Relaxed surfaces of CaRu45Os6W4 (P-6m2)

Miller indices refer to the conventional cell with roughly a = 5.4 Å, c = 30.2 Å. A slab's termination, or an adsorbate's site, needn't be the most stable one. Unless it was free, the lattice is the bulk crystal's, which may come from another functional.

A (0001) slab with Ca2Os6Ru42W4 beyond the crystal's formula (Ca3Os12Ru87W8), relaxed in r2SCAN:
110
Lattice="5.4441 0 0 -2.722 4.7147 0 0 0 75.4263" pbc="T T F"
Ca 0 0 7.497
Ru 1.425 0.822 9.81
Ru 4.02 0.822 9.81
Os 0 3.143 9.796
Ru 2.722 3.07 9.81
W 0 0 11.851
Ru -1.329 2.376 11.893
Ru 1.329 2.376 11.893
Ru 0 4.678 11.893
Ru 1.383 0.798 14.039
Ru 4.061 0.798 14.039
Ru 2.722 3.118 14.039
Os 0 3.143 14.054
W 0 0 16.161
Ru -1.346 2.366 16.228
Ru 1.346 2.366 16.228
Ru 0 4.697 16.228
Os 0 3.143 18.336
Ru 1.359 0.785 18.365
Ru 4.085 0.785 18.365
Ru 2.722 3.145 18.365
Ru 0 0 20.478
Ru -1.35 2.364 20.489
Ru 1.35 2.364 20.489
Ru 0 4.702 20.489
Ru 1.354 0.782 22.613
Ru 4.09 0.782 22.613
Ru 0 3.143 22.613
Ru 2.722 3.151 22.613
Ru 0 0 24.748
Ru -1.351 2.363 24.734
Ru 1.351 2.363 24.734
Ru 0 4.703 24.734
Ru 1.36 0.785 26.86
Ru 4.084 0.785 26.86
Os 0 3.143 26.888
Ru 2.722 3.144 26.86
Ru -1.346 2.366 28.997
Ru 1.346 2.366 28.997
Ru 0 4.698 28.997
W 0 0 29.068
Ru 1.381 0.797 31.173
Ru 4.063 0.797 31.173
Os 0 3.143 31.197
Ru 2.722 3.12 31.173
W 0 0 33.345
Ru -1.339 2.37 33.318
Ru 1.339 2.37 33.318
Ru 0 4.69 33.318
Ru 1.403 0.81 35.425
Ru 4.041 0.81 35.425
Ru 2.722 3.094 35.425
Os 0 3.143 35.592
Ca 0 0 37.713
Ru 2.722 0.002 37.713
Ru 1.363 2.356 37.713
Ru 4.081 2.356 37.713
Os 0 3.143 39.834
Ru 1.403 0.81 40.001
Ru 4.041 0.81 40.001
Ru 2.722 3.094 40.001
W 0 0 42.082
Ru -1.339 2.37 42.108
Ru 1.339 2.37 42.108
Ru 0 4.69 42.108
Os 0 3.143 44.23
Ru 1.381 0.797 44.254
Ru 4.063 0.797 44.254
Ru 2.722 3.12 44.254
W 0 0 46.358
Ru -1.346 2.366 46.429
Ru 1.346 2.366 46.429
Ru 0 4.698 46.429
Os 0 3.143 48.538
Ru 1.36 0.785 48.566
Ru 4.084 0.785 48.566
Ru 2.722 3.144 48.566
Ru 0 0 50.678
Ru -1.351 2.363 50.692
Ru 1.351 2.363 50.692
Ru 0 4.703 50.692
Ru 1.354 0.782 52.813
Ru 4.09 0.782 52.813
Ru 0 3.143 52.813
Ru 2.722 3.151 52.813
Ru 0 0 54.949
Ru -1.35 2.364 54.937
Ru 1.35 2.364 54.937
Ru 0 4.702 54.937
Ru 1.359 0.785 57.061
Ru 4.085 0.785 57.061
Os 0 3.143 57.09
Ru 2.722 3.145 57.061
Ru -1.346 2.366 59.198
Ru 1.346 2.366 59.198
Ru 0 4.697 59.198
W 0 0 59.265
Ru 1.383 0.798 61.387
Ru 4.061 0.798 61.387
Os 0 3.143 61.372
Ru 2.722 3.118 61.387
Ru -1.329 2.376 63.533
Ru 1.329 2.376 63.533
Ru 0 4.678 63.533
W 0 0 63.575
Ru 1.425 0.822 65.616
Ru 4.02 0.822 65.616
Os 0 3.143 65.63
Ru 2.722 3.07 65.616
Ca 0 0 67.929
